Relaxed point defects in MgCuAs (Pnma)

Each is one defect in a periodic cell, named by the atoms that it adds and removes. Nearby atoms may have rearranged, and its site needn't be the most stable one. Unless it was free, the lattice is the bulk crystal's, which may come from another functional.

One interstitial Mg atom (As32Cu32Mg33, charge +2), loosely relaxed in r2SCAN:
97
Lattice="0 7.913 -7.3456 0 -7.913 -7.3456 -13.4439 0 0" pbc="T T T"
Cu -4.057 -0.972 -13.272
As -0.181 -0.982 -12.925
As -6.551 -0.975 -12.777
Cu -8.879 -0.992 -12.707
Mg -11.252 -0.978 -12.463
Mg -1.995 1.028 -12.3
Cu -12.66 -3.017 -11.527
Cu -12.671 1.058 -11.53
Mg -5.268 -2.975 -11.421
Mg -5.267 1.024 -11.42
As -10.024 -2.897 -11.208
As -10.032 0.94 -11.206
As -3.418 -0.981 -10.864
As -3.455 2.981 -10.876
Mg -8.187 2.994 -10.58
Cu -0.899 -0.974 -10.505
Cu -0.963 2.972 -10.519
Mg -7.943 -0.982 -10.393
Mg -11.615 -4.975 -9.789
Mg -11.613 3.02 -9.793
Cu -2.497 -2.952 -9.561
Mg -11.62 -0.973 -9.579
Cu -2.503 0.992 -9.561
Cu -2.543 4.945 -9.578
As -6.696 -2.971 -9.17
As -0.008 -2.968 -9.166
As -6.695 1.005 -9.168
As -0.011 1.019 -9.164
As -0.055 4.962 -9.236
As -6.797 4.96 -9.126
Cu -9.189 -2.948 -8.822
Cu -9.187 0.977 -8.816
Cu -9.283 4.95 -8.824
Mg -4.835 -4.94 -8.605
Mg -4.798 -0.98 -8.598
Mg -4.833 2.978 -8.603
Cu -7.597 -4.862 -7.89
Cu -7.597 2.896 -7.885
Mg -1.549 6.935 -7.854
Mg -1.497 -4.93 -7.787
Cu -7.562 -0.982 -7.759
Mg -1.478 -0.977 -7.776
Mg -1.498 2.978 -7.784
Cu -7.688 6.921 -7.72
As -10.17 -4.889 -7.564
As -10.176 2.923 -7.564
As -10.094 -0.984 -7.485
As -10.237 6.928 -7.509
As -3.357 -6.883 -7.225
As -3.339 -2.951 -7.195
As -3.34 0.993 -7.194
As -3.361 4.927 -7.22
Mg -12.135 -6.788 -7.038
Mg -12.132 4.826 -7.034
Mg -12.021 -2.955 -6.92
Mg -12.024 0.989 -6.917
Cu -5.832 -6.899 -6.8
Cu -5.832 -2.923 -6.809
Cu -5.831 0.971 -6.802
Cu -5.842 4.944 -6.798
Mg -8.634 -6.558 -6.167
Mg -8.645 4.585 -6.17
Mg -8.631 -2.938 -6.063
Mg -8.631 0.977 -6.061
Cu -4.252 -4.921 -5.895
Cu -4.256 -0.978 -5.871
Cu -4.252 2.966 -5.89
As -6.732 -4.887 -5.471
As -0.061 -4.924 -5.54
As -0.032 -0.983 -5.546
As -6.733 2.935 -5.467
As -0.062 2.961 -5.539
As -6.744 -0.977 -5.431
Cu -11.007 -4.997 -5.166
Cu -11.009 3.038 -5.162
Cu -10.986 -0.981 -5.143
Mg -1.953 -2.946 -4.95
Mg -1.953 0.984 -4.951
Mg -1.994 4.923 -4.954
Cu -12.572 -2.955 -4.238
Cu -12.575 0.994 -4.237
Mg -5.325 -2.938 -4.045
Mg -5.324 0.981 -4.041
As -10.075 -2.976 -3.842
As -10.077 1.021 -3.842
As -3.463 -0.982 -3.503
As -3.455 2.974 -3.528
Mg -8.214 -0.983 -3.203
Cu -0.959 -0.979 -3.205
Mg -8.187 2.95 -3.232
Cu -0.961 2.989 -3.174
Mg -11.608 -0.976 -2.469
Cu -2.543 1.006 -2.239
As -0.057 0.999 -1.891
As -6.799 0.982 -1.778
Cu -9.287 0.988 -1.477
Mg -4.891 -0.982 -1.238

One interstitial Mg atom (As32Cu32Mg33, charge +1, atomic moments summing to 0.5 μB), loosely relaxed in r2SCAN:
97
Lattice="0 7.913 -7.3456 0 -7.913 -7.3456 -13.4439 0 0" pbc="T T T"
Cu -4.04 -0.976 -13.293
As -0.183 -0.984 -12.965
As -6.545 -0.975 -12.796
Cu -8.88 -0.979 -12.701
Mg -11.252 -0.982 -12.405
Mg -1.974 1.018 -12.313
Cu -12.647 -3.046 -11.498
Cu -12.645 1.083 -11.498
Mg -5.27 -2.966 -11.435
Mg -5.27 1.014 -11.434
As -10.033 -2.941 -11.185
As -10.032 0.982 -11.187
As -3.417 -0.978 -10.883
As -3.46 2.976 -10.888
Mg -8.193 2.989 -10.579
Cu -0.871 -0.972 -10.515
Cu -0.965 2.971 -10.527
Mg -7.966 -0.983 -10.401
Mg -11.606 -4.976 -9.779
Mg -11.604 3.02 -9.78
Cu -2.501 -2.944 -9.574
Mg -11.613 -0.976 -9.588
Cu -2.501 0.987 -9.571
Cu -2.541 4.939 -9.593
As -6.698 -2.966 -9.175
As -0.018 -2.972 -9.157
As -6.699 1.003 -9.172
As -0.016 1.024 -9.156
As -0.052 4.962 -9.243
As -6.795 4.959 -9.13
Cu -9.196 -2.956 -8.805
Cu -9.196 0.987 -8.803
Cu -9.284 4.95 -8.814
Mg -4.834 -4.933 -8.612
Mg -4.791 -0.979 -8.607
Mg -4.833 2.971 -8.61
Cu -7.596 -4.865 -7.882
Cu -7.599 2.902 -7.875
Mg -1.553 6.934 -7.868
Mg -1.493 -4.924 -7.793
Cu -7.558 -0.981 -7.761
Mg -1.471 -0.976 -7.785
Mg -1.493 2.97 -7.792
Cu -7.698 6.926 -7.719
As -10.175 -4.899 -7.545
As -10.095 -0.982 -7.476
As -10.179 2.933 -7.543
As -10.244 6.927 -7.493
As -3.351 -6.874 -7.233
As -3.335 -2.943 -7.205
As -3.337 0.984 -7.202
As -3.354 4.915 -7.231
Mg -12.148 -6.807 -7.017
Mg -12.151 4.839 -7.015
Mg -12.028 -2.96 -6.917
Mg -12.027 0.993 -6.915
Cu -5.825 -6.886 -6.815
Cu -5.824 -2.924 -6.819
Cu -5.823 0.968 -6.812
Cu -5.83 4.932 -6.811
Mg -8.642 -6.547 -6.133
Mg -8.628 -2.937 -6.054
Mg -8.628 0.977 -6.052
Mg -8.65 4.589 -6.133
Cu -4.26 -4.913 -5.911
Cu -4.258 -0.98 -5.878
Cu -4.262 2.96 -5.905
As -0.075 -4.925 -5.551
As -0.038 -0.983 -5.551
As -6.733 -4.884 -5.469
As -6.736 2.931 -5.466
As -0.077 2.956 -5.549
As -6.745 -0.978 -5.426
Cu -11.021 -4.984 -5.149
Cu -10.986 -0.983 -5.139
Cu -11.023 3.029 -5.144
Mg -1.949 -2.947 -4.963
Mg -1.948 0.985 -4.963
Mg -1.975 4.934 -4.968
Cu -12.57 -2.956 -4.239
Cu -12.568 0.991 -4.236
Mg -5.325 -2.941 -4.051
Mg -5.325 0.985 -4.049
As -10.073 -2.974 -3.834
As -10.074 1.013 -3.834
As -3.466 -0.98 -3.505
As -3.46 2.978 -3.541
Mg -8.218 -0.984 -3.199
Cu -0.961 -0.979 -3.211
Mg -8.193 2.955 -3.232
Cu -0.965 2.988 -3.179
Mg -11.601 -0.979 -2.466
Cu -2.542 1.015 -2.249
As -0.053 0.998 -1.896
As -6.796 0.984 -1.784
Cu -9.286 0.991 -1.467
Mg -4.897 -0.982 -1.233

As in place of one Mg atom (As33Cu32Mg31, charge +1), relaxed in r2SCAN:
96
Lattice="0 7.913 -7.3456 0 -7.913 -7.3456 -13.4439 0 0" pbc="T T T"
Cu -4.251 -0.988 -13.24
As -8.568 1.004 -13.247
As -0.011 -0.997 -12.862
As -6.762 -0.955 -12.846
Cu -10.967 -1 -12.491
Mg -1.893 0.983 -12.285
Cu -12.527 0.987 -11.559
Cu -12.56 -2.982 -11.544
Mg -5.248 -2.995 -11.435
Mg -5.25 0.988 -11.424
As -10.041 -2.971 -11.178
As -10.074 0.986 -11.118
As -3.426 -1.004 -10.878
As -3.426 2.977 -10.879
Mg -8.166 -1.005 -10.572
Mg -8.161 2.982 -10.564
Cu -0.914 -1.006 -10.515
Cu -0.915 2.977 -10.513
Mg -11.543 -4.954 -9.761
Mg -11.571 -1.044 -9.748
Mg -11.566 3.016 -9.747
Cu -2.489 -2.971 -9.552
Cu -2.476 0.988 -9.576
Cu -2.49 4.946 -9.551
As -6.712 -2.954 -9.206
As -0.006 -2.98 -9.167
As -13.421 0.987 -9.205
As -6.701 0.988 -9.192
As -6.713 4.933 -9.202
As -0.007 4.952 -9.169
Cu -9.201 -2.94 -8.827
Cu -9.16 0.988 -8.781
Cu -9.206 4.92 -8.821
Mg -4.821 -4.953 -8.626
Mg -4.809 -0.986 -8.616
Mg -4.809 2.96 -8.616
Cu -7.608 -4.885 -7.873
Cu -7.619 6.878 -7.875
Mg -1.433 -4.949 -7.768
Cu -7.602 -0.978 -7.845
Mg -1.433 -0.988 -7.779
Cu -7.599 2.962 -7.837
Mg -1.433 2.962 -7.779
Mg -1.432 6.923 -7.768
As -10.137 -4.891 -7.513
As -10.129 -0.976 -7.519
As -10.125 2.952 -7.515
As -10.145 6.87 -7.514
As -3.295 -6.928 -7.188
As -3.342 -2.984 -7.185
As -3.291 0.986 -7.214
As -3.343 4.956 -7.185
Mg -11.97 -6.93 -6.942
Mg -12.02 -2.962 -6.925
Cu -5.839 -2.952 -6.86
Mg -12.01 0.984 -6.933
Mg -12.018 4.929 -6.926
Cu -5.836 4.922 -6.855
Cu -5.758 -6.922 -6.835
Cu -5.811 0.989 -6.821
Mg -8.646 -2.944 -6.094
Mg -8.633 0.99 -6.066
Mg -8.645 4.932 -6.092
Cu -4.244 -4.952 -5.895
Cu -4.215 -0.972 -5.895
Cu -4.216 2.943 -5.896
As -6.757 -4.972 -5.497
As -0.011 -4.951 -5.517
As -6.708 -0.995 -5.494
As -0.016 -0.994 -5.529
As -6.707 2.976 -5.489
As -0.018 2.959 -5.529
Cu -10.968 -4.944 -5.144
Cu -10.97 -0.984 -5.141
Cu -10.972 2.952 -5.141
Mg -1.908 -2.963 -4.94
Mg -1.903 0.984 -4.949
Mg -1.909 4.932 -4.941
Cu -12.556 -2.963 -4.199
Cu -12.548 0.984 -4.193
Mg -5.247 -2.937 -4.085
Mg -5.273 0.989 -4.07
As -10.037 -2.972 -3.833
As -10.03 0.985 -3.808
As -3.404 -0.981 -3.522
As -3.405 2.956 -3.523
Mg -8.175 -0.98 -3.246
Cu -0.896 -0.983 -3.157
Mg -8.175 2.951 -3.245
Cu -0.897 2.956 -3.155
Mg -11.545 -0.989 -2.418
Cu -2.467 0.99 -2.209
As -13.425 0.988 -1.824
As -6.73 0.988 -1.823
Cu -9.211 0.986 -1.377
Mg -4.824 -0.988 -1.279

Mg in place of one As atom (As31Cu32Mg33, charge +1), relaxed in r2SCAN:
96
Lattice="0 7.913 -7.3456 0 -7.913 -7.3456 -13.4439 0 0" pbc="T T T"
Mg -8.6 0.983 -13.436
Cu -4.232 -0.993 -13.225
As -6.725 -1.011 -12.918
As -13.408 -0.984 -12.846
Cu -10.911 -0.978 -12.466
Mg -1.887 0.982 -12.281
Cu -12.559 -2.993 -11.529
Cu -12.496 0.981 -11.505
Mg -5.255 0.979 -11.5
Mg -5.275 -2.936 -11.44
As -10.047 -2.995 -11.188
As -9.945 0.984 -11.115
As -3.375 -1.011 -10.873
As -3.378 2.976 -10.872
Mg -8.188 -1.078 -10.696
Mg -8.201 3.049 -10.694
Cu -0.876 -1.003 -10.505
Cu -0.881 2.975 -10.504
Mg -11.543 -4.968 -9.748
Mg -11.539 -1.013 -9.747
Mg -11.543 2.989 -9.747
Cu -2.441 -2.981 -9.55
Cu -2.446 0.983 -9.576
Cu -2.448 4.951 -9.553
As -13.413 -2.983 -9.164
As -6.747 -2.898 -9.182
As -13.423 0.988 -9.161
Mg -6.804 0.984 -9.187
As -6.75 4.864 -9.198
As -13.418 4.959 -9.166
Cu -9.23 -3.007 -8.81
Cu -9.231 4.977 -8.816
Cu -9.322 0.986 -8.718
Mg -4.797 -4.943 -8.584
Mg -4.754 -1.072 -8.616
Mg -4.755 3.039 -8.612
Cu -7.612 -4.945 -7.916
Cu -7.612 6.906 -7.928
Mg -1.417 -4.958 -7.758
Cu -7.656 -0.99 -7.797
Mg -1.443 -0.997 -7.789
Cu -7.649 2.96 -7.804
Mg -1.446 2.972 -7.789
Mg -1.419 6.933 -7.76
As -10.122 -4.959 -7.5
As -10.136 -1.022 -7.494
As -10.135 3 -7.494
As -10.121 6.93 -7.502
As -3.448 0.985 -7.26
As -3.312 -6.927 -7.18
As -3.297 -2.983 -7.188
As -3.3 4.954 -7.189
Mg -11.999 -6.93 -6.925
Cu -5.837 -6.929 -6.861
Mg -12.023 -2.992 -6.907
Mg -12.016 0.986 -6.912
Mg -12.025 4.958 -6.909
Cu -5.827 4.951 -6.852
Cu -5.823 -2.983 -6.841
Cu -5.922 0.993 -6.782
Mg -8.621 -2.996 -6.097
Mg -8.593 0.991 -6.119
Mg -8.627 4.965 -6.099
Cu -4.231 -4.947 -5.879
Cu -4.195 -0.999 -5.867
Cu -4.197 2.976 -5.865
As -6.722 -4.932 -5.56
As -13.409 -4.965 -5.498
As -6.69 -1.019 -5.486
As -0.055 -0.98 -5.529
As -0.055 2.948 -5.53
As -6.693 2.998 -5.481
Cu -11.009 -0.988 -5.158
Cu -11.006 2.961 -5.158
Cu -10.915 -4.967 -5.117
Mg -1.966 0.985 -4.951
Mg -1.904 -2.974 -4.927
Mg -1.904 4.941 -4.928
Cu -12.561 -2.949 -4.185
Cu -12.566 0.987 -4.202
Mg -5.269 -3.004 -4.096
Mg -5.26 0.988 -4.074
As -10.039 0.988 -3.862
As -10.051 -2.943 -3.848
As -3.429 -0.998 -3.505
As -3.428 2.97 -3.504
Mg -8.194 -0.994 -3.295
Mg -8.191 2.968 -3.287
Cu -0.908 -0.983 -3.157
Cu -0.906 2.957 -3.157
Mg -11.545 -0.969 -2.404
Cu -2.48 0.987 -2.208
As -6.737 0.985 -1.857
As -13.436 0.989 -1.826
Cu -9.209 0.986 -1.482
Mg -4.8 -1.001 -1.24

Mg in place of one As atom (As31Cu32Mg33, charge -1), relaxed in r2SCAN:
96
Lattice="0 7.913 -7.3456 0 -7.913 -7.3456 -13.4439 0 0" pbc="T T T"
Mg -8.519 0.976 -13.491
Cu -4.2 -1.018 -13.256
As -6.663 -1.01 -12.881
As -0.086 -1.031 -12.875
Cu -11.097 -1.034 -12.555
Mg -1.947 0.986 -12.287
Cu -12.537 -2.993 -11.553
Cu -12.636 0.992 -11.577
Mg -5.281 -2.958 -11.447
Mg -5.302 0.99 -11.428
Mg -10.116 0.991 -11.298
As -10.022 -2.82 -11.18
As -3.431 -0.981 -10.873
As -3.43 2.958 -10.875
Mg -8.076 -0.855 -10.6
Mg -8.079 2.837 -10.59
Cu -0.932 -0.969 -10.496
Cu -0.926 2.947 -10.5
Mg -11.546 -4.913 -9.756
Mg -11.549 -0.924 -9.713
Mg -11.532 2.9 -9.709
Cu -2.467 -2.949 -9.563
Cu -2.462 4.927 -9.566
Cu -2.504 0.992 -9.533
As -13.422 -2.946 -9.181
As -6.715 -2.946 -9.199
As -13.417 4.924 -9.186
As -6.714 4.92 -9.2
As -6.662 0.988 -9.089
As -0.037 0.991 -9.135
Cu -9.289 1.003 -8.87
Cu -9.21 -2.945 -8.826
Cu -9.212 4.918 -8.838
Mg -4.823 -4.924 -8.591
Mg -4.788 -0.966 -8.588
Mg -4.785 2.938 -8.589
Cu -7.614 -4.926 -7.873
Cu -7.616 6.897 -7.876
Mg -1.453 -4.931 -7.78
Cu -7.614 -0.991 -7.835
Mg -1.429 -0.976 -7.751
Cu -7.613 2.975 -7.831
Mg -1.424 2.957 -7.751
Mg -1.448 6.908 -7.779
As -10.123 -4.916 -7.557
As -10.126 6.888 -7.564
As -10.108 -0.99 -7.463
As -10.109 2.98 -7.442
As -3.291 -6.926 -7.213
As -3.299 -2.925 -7.205
As -3.293 4.895 -7.208
As -3.289 0.986 -7.137
Mg -11.912 -6.929 -6.851
Mg -11.983 -2.932 -6.95
Mg -11.964 0.994 -6.919
Mg -11.989 4.909 -6.947
Cu -5.77 -6.923 -6.831
Cu -5.794 -2.934 -6.843
Cu -5.79 4.906 -6.845
Cu -5.771 0.985 -6.747
Mg -8.617 -2.999 -6.095
Mg -8.603 0.992 -6.102
Mg -8.622 4.984 -6.086
Cu -4.214 -4.923 -5.907
Cu -4.24 -0.982 -5.852
Cu -4.238 2.954 -5.853
As -6.676 -4.926 -5.531
As -0.09 -4.911 -5.536
As -13.427 -0.981 -5.509
As -6.733 -1 -5.476
As -13.423 2.954 -5.505
As -6.73 2.979 -5.474
Cu -11.107 -4.902 -5.217
Cu -10.917 -1.015 -5.103
Cu -10.91 3.008 -5.084
Mg -1.921 -2.954 -4.943
Mg -1.876 0.986 -4.912
Mg -1.92 4.924 -4.942
Cu -12.541 -2.946 -4.216
Cu -12.506 0.984 -4.172
Mg -5.281 -2.977 -4.102
Mg -5.266 0.989 -4.067
As -10.027 -3.109 -3.858
As -10.008 0.99 -3.837
As -3.405 -0.994 -3.498
As -3.404 2.97 -3.497
Mg -8.16 -1.025 -3.234
Mg -8.157 2.998 -3.231
Cu -0.885 -0.985 -3.142
Cu -0.885 2.958 -3.14
Mg -11.542 -1.027 -2.419
Cu -2.42 0.988 -2.211
As -13.385 0.988 -1.796
As -6.711 0.985 -1.833
Cu -9.212 0.984 -1.465
Mg -4.822 -1.016 -1.244

Mg in place of one As atom (As31Cu32Mg33, charge -3), loosely relaxed in r2SCAN:
96
Lattice="0 7.913 -7.3456 0 -7.913 -7.3456 -13.4439 0 0" pbc="T T T"
Mg -8.529 1.006 -13.444
Cu -4.233 -1.024 -13.279
As -6.699 -1.001 -12.858
As -0.105 -1.049 -12.899
Cu -11.072 -1.078 -12.486
Mg -1.915 0.985 -12.311
Cu -12.626 0.977 -11.559
Cu -12.598 -2.997 -11.526
Mg -5.294 -2.947 -11.454
Mg -5.34 0.994 -11.432
Mg -10.129 0.979 -11.292
As -10.096 -3.006 -11.178
As -3.436 -0.973 -10.892
As -3.434 2.951 -10.891
Mg -8.229 -0.914 -10.622
Mg -8.219 2.87 -10.637
Cu -0.914 -0.973 -10.514
Cu -0.919 2.947 -10.505
Mg -11.503 -4.936 -9.749
Mg -11.453 -0.944 -9.748
Mg -11.456 2.907 -9.75
Cu -2.455 -2.933 -9.581
Cu -2.461 4.915 -9.577
Cu -2.486 0.99 -9.546
As -6.751 -2.953 -9.219
As -13.415 -2.945 -9.162
As -0.014 0.989 -9.156
As -13.415 4.918 -9.158
As -6.752 4.92 -9.221
As -6.687 0.985 -9.109
Cu -9.262 0.979 -8.897
Cu -9.277 -2.952 -8.816
Cu -9.274 4.932 -8.819
Mg -4.833 -4.915 -8.599
Mg -4.815 -0.96 -8.61
Mg -4.814 2.939 -8.608
Cu -7.619 -4.921 -7.864
Cu -7.645 -1.011 -7.858
Cu -7.632 2.983 -7.85
Cu -7.621 6.898 -7.855
Mg -1.449 -4.915 -7.783
Mg -1.413 -0.972 -7.767
Mg -1.417 2.949 -7.761
Mg -1.446 6.889 -7.781
As -10.123 -4.922 -7.526
As -10.121 6.898 -7.52
As -10.131 -0.996 -7.422
As -10.122 2.971 -7.425
As -3.283 -6.932 -7.219
As -3.304 -2.908 -7.231
As -3.313 4.884 -7.228
As -3.293 0.986 -7.149
Mg -11.985 -2.948 -6.902
Cu -5.797 -2.928 -6.855
Mg -11.961 0.983 -6.932
Mg -11.984 4.906 -6.903
Cu -5.819 4.93 -6.857
Mg -11.882 -6.934 -6.78
Cu -5.754 -6.929 -6.839
Cu -5.781 1 -6.778
Mg -8.666 -3.001 -6.066
Mg -8.612 0.993 -6.109
Mg -8.67 4.982 -6.061
Cu -4.195 -4.91 -5.931
Cu -4.255 -0.983 -5.874
Cu -4.245 2.961 -5.868
As -0.107 -4.91 -5.557
As -6.675 -4.917 -5.525
As -6.734 -1 -5.488
As -0.003 -0.975 -5.512
As -13.439 2.93 -5.513
As -6.727 2.992 -5.481
Cu -11.066 -4.882 -5.15
Cu -10.956 -0.98 -5.079
Cu -10.939 2.924 -5.079
Mg -1.917 -2.962 -4.969
Mg -1.915 4.923 -4.969
Mg -1.856 0.984 -4.927
Cu -12.604 -2.969 -4.179
Cu -12.43 0.975 -4.159
Mg -5.291 -2.979 -4.109
Mg -5.267 0.992 -4.087
As -10.098 -2.952 -3.839
As -9.884 0.979 -3.787
As -3.4 -0.999 -3.512
As -3.397 2.974 -3.509
Mg -8.178 -1.037 -3.234
Mg -8.181 2.997 -3.239
Cu -0.868 -0.996 -3.133
Cu -0.867 2.961 -3.132
Mg -11.498 -1.021 -2.402
Cu -2.398 0.988 -2.214
As -13.355 0.985 -1.792
As -6.668 0.98 -1.832
Cu -9.143 0.987 -1.424
Mg -4.833 -1.029 -1.262

Mg in place of one Cu atom (As32Cu31Mg33, charge +1), loosely relaxed in r2SCAN:
96
Lattice="0 7.913 -7.3456 0 -7.913 -7.3456 -13.4439 0 0" pbc="T T T"
Mg -8.58 0.986 -13.472
Cu -4.207 -0.993 -13.243
As -6.694 -0.992 -12.882
As -0.009 -0.991 -12.856
Cu -10.979 -1.02 -12.508
Mg -1.903 0.987 -12.283
Cu -12.517 0.986 -11.553
Cu -12.568 -2.987 -11.534
Mg -5.261 0.991 -11.463
Mg -5.253 -2.967 -11.447
As -10.034 -2.972 -11.179
As -10.003 0.983 -11.23
As -3.411 -0.983 -10.87
As -3.411 2.961 -10.87
Mg -8.102 -1.087 -10.675
Mg -8.105 3.052 -10.677
Cu -0.905 -0.987 -10.493
Cu -0.907 2.965 -10.492
Mg -11.577 -1.064 -9.773
Mg -11.578 3.041 -9.772
Mg -11.552 -4.946 -9.735
Cu -2.481 -2.966 -9.559
Cu -2.459 0.99 -9.554
Cu -2.483 4.946 -9.559
As -13.442 -2.976 -9.165
As -6.696 -2.975 -9.2
As -13.404 0.991 -9.178
As -6.77 0.981 -9.219
As -6.696 4.938 -9.201
As 0 4.956 -9.165
Cu -9.19 -2.948 -8.817
Mg -9.338 0.982 -8.798
Cu -9.188 4.916 -8.816
Mg -4.81 -4.952 -8.617
Mg -4.803 -0.996 -8.615
Mg -4.803 2.965 -8.614
Cu -7.613 -4.948 -7.881
Cu -7.602 -1.019 -7.851
Cu -7.601 2.981 -7.852
Cu -7.613 6.909 -7.88
Mg -1.446 -4.948 -7.76
Mg -1.448 -0.985 -7.771
Mg -1.448 2.965 -7.771
Mg -1.446 6.929 -7.761
As -10.117 -4.932 -7.51
As -10.141 -1.01 -7.46
As -10.139 2.981 -7.462
As -10.118 6.906 -7.512
As -3.308 -6.925 -7.193
As -3.307 -2.962 -7.193
As -3.342 0.988 -7.201
As -3.307 4.937 -7.194
Mg -11.981 -6.928 -6.928
Cu -5.8 -6.925 -6.863
Mg -12.031 -2.984 -6.91
Mg -12.068 0.983 -6.874
Cu -5.872 0.988 -6.861
Mg -12.032 4.951 -6.911
Cu -5.805 -2.961 -6.842
Cu -5.804 4.937 -6.842
Mg -8.611 -2.995 -6.081
Mg -8.61 4.968 -6.082
Cu -4.208 -4.94 -5.897
Cu -4.247 -0.983 -5.891
Mg -8.57 0.988 -5.934
Cu -4.246 2.962 -5.891
As -0.008 -4.954 -5.51
As -6.694 -4.942 -5.537
As -6.728 -1.001 -5.49
As -0.03 -0.99 -5.517
As -6.728 2.98 -5.49
As -0.028 2.958 -5.518
Cu -10.975 -4.929 -5.157
Cu -11 -0.996 -5.095
Cu -10.998 2.966 -5.096
Mg -1.916 -2.969 -4.935
Mg -1.932 0.987 -4.94
Mg -1.915 4.942 -4.935
Cu -12.569 -2.956 -4.189
Cu -12.565 0.985 -4.162
Mg -5.254 -2.965 -4.102
Mg -5.284 0.99 -4.1
As -10.036 -2.969 -3.832
As -10.052 0.985 -3.793
As -3.418 -0.987 -3.523
As -3.417 2.964 -3.523
Mg -8.173 -1.002 -3.241
Mg -8.171 2.967 -3.241
Cu -0.915 -0.978 -3.149
Cu -0.912 2.957 -3.149
Mg -11.554 -0.991 -2.39
Cu -2.476 0.99 -2.209
As -6.723 0.981 -1.855
As -13.435 0.991 -1.809
Cu -9.208 0.984 -1.452
Mg -4.81 -0.992 -1.271

Cu in place of one As atom (As31Cu33Mg32, charge -2), relaxed in r2SCAN:
96
Lattice="0 7.913 -7.3456 0 -7.913 -7.3456 -13.4439 0 0" pbc="T T T"
Mg -8.727 0.974 -13.327
Cu -4.238 -1.009 -13.244
As -6.699 -1.001 -12.861
As -0.046 -1.02 -12.881
Cu -10.961 -0.924 -12.53
Mg -1.918 0.984 -12.285
Cu -12.555 0.991 -11.594
Cu -12.502 -2.947 -11.549
Mg -5.31 -2.949 -11.446
Mg -5.31 0.987 -11.421
As -10.02 -2.851 -11.196
Cu -10.114 0.989 -11.21
As -3.423 -0.99 -10.87
As -3.422 2.962 -10.871
Mg -8.254 -0.7 -10.676
Mg -8.252 2.674 -10.669
Cu -0.891 -0.966 -10.5
Cu -0.889 2.942 -10.501
Mg -11.554 -4.906 -9.763
Mg -11.444 -0.763 -9.784
Mg -11.435 2.738 -9.78
Cu -2.442 -2.953 -9.554
Cu -2.439 4.927 -9.556
Cu -2.52 0.989 -9.541
As -6.723 -2.951 -9.197
As -13.404 -2.933 -9.181
As -13.403 4.911 -9.183
As -6.723 4.914 -9.199
As -6.669 0.984 -9.098
As -0.066 0.99 -9.118
Cu -9.364 0.992 -8.86
Cu -9.201 4.899 -8.86
Cu -9.199 -2.934 -8.849
Mg -4.84 -4.936 -8.587
Mg -4.807 -0.978 -8.594
Mg -4.805 2.944 -8.596
Cu -7.608 -4.962 -7.852
Cu -7.632 -0.99 -7.881
Cu -7.636 2.96 -7.879
Cu -7.609 6.923 -7.853
Mg -1.451 -4.929 -7.767
Mg -1.449 6.903 -7.766
Mg -1.426 -0.981 -7.75
Mg -1.424 2.958 -7.749
As -10.112 -4.919 -7.575
As -10.115 6.885 -7.583
As -10.122 -1.004 -7.457
As -10.126 2.981 -7.441
As -3.309 -6.929 -7.195
As -3.305 -2.936 -7.199
As -3.301 4.902 -7.2
As -3.301 0.983 -7.136
Mg -11.915 -6.93 -6.861
Mg -11.973 -2.966 -6.936
Mg -11.99 0.99 -6.911
Mg -11.977 4.937 -6.934
Cu -5.809 4.925 -6.85
Cu -5.84 -6.927 -6.821
Cu -5.81 -2.958 -6.849
Cu -5.777 0.982 -6.757
Mg -8.612 -2.999 -6.107
Mg -8.614 0.987 -6.118
Mg -8.617 4.971 -6.1
Cu -4.244 -4.936 -5.896
Cu -4.252 -0.994 -5.856
Cu -4.251 2.96 -5.857
As -6.707 -4.942 -5.514
As -0.05 -4.924 -5.54
As -6.742 -1.005 -5.491
As 0 -0.997 -5.493
As -13.441 2.967 -5.49
As -6.74 2.976 -5.49
Cu -10.976 -5.013 -5.187
Cu -10.945 -1.015 -5.106
Cu -10.942 2.998 -5.089
Mg -1.913 -2.978 -4.937
Mg -1.89 0.984 -4.904
Mg -1.912 4.946 -4.937
Cu -12.505 -2.991 -4.208
Cu -12.52 0.984 -4.17
Mg -5.309 -2.992 -4.1
Mg -5.27 0.986 -4.08
As -10.022 -3.087 -3.872
As -10.012 0.985 -3.843
As -3.42 -1.003 -3.497
As -3.42 2.975 -3.496
Mg -8.149 -1.032 -3.228
Mg -8.147 2.996 -3.227
Cu -0.898 -0.999 -3.125
Cu -0.898 2.972 -3.124
Mg -11.55 -1.036 -2.425
Cu -2.442 0.987 -2.201
As -6.708 0.98 -1.854
As -13.398 0.987 -1.796
Cu -9.201 0.98 -1.454
Mg -4.838 -1.012 -1.241
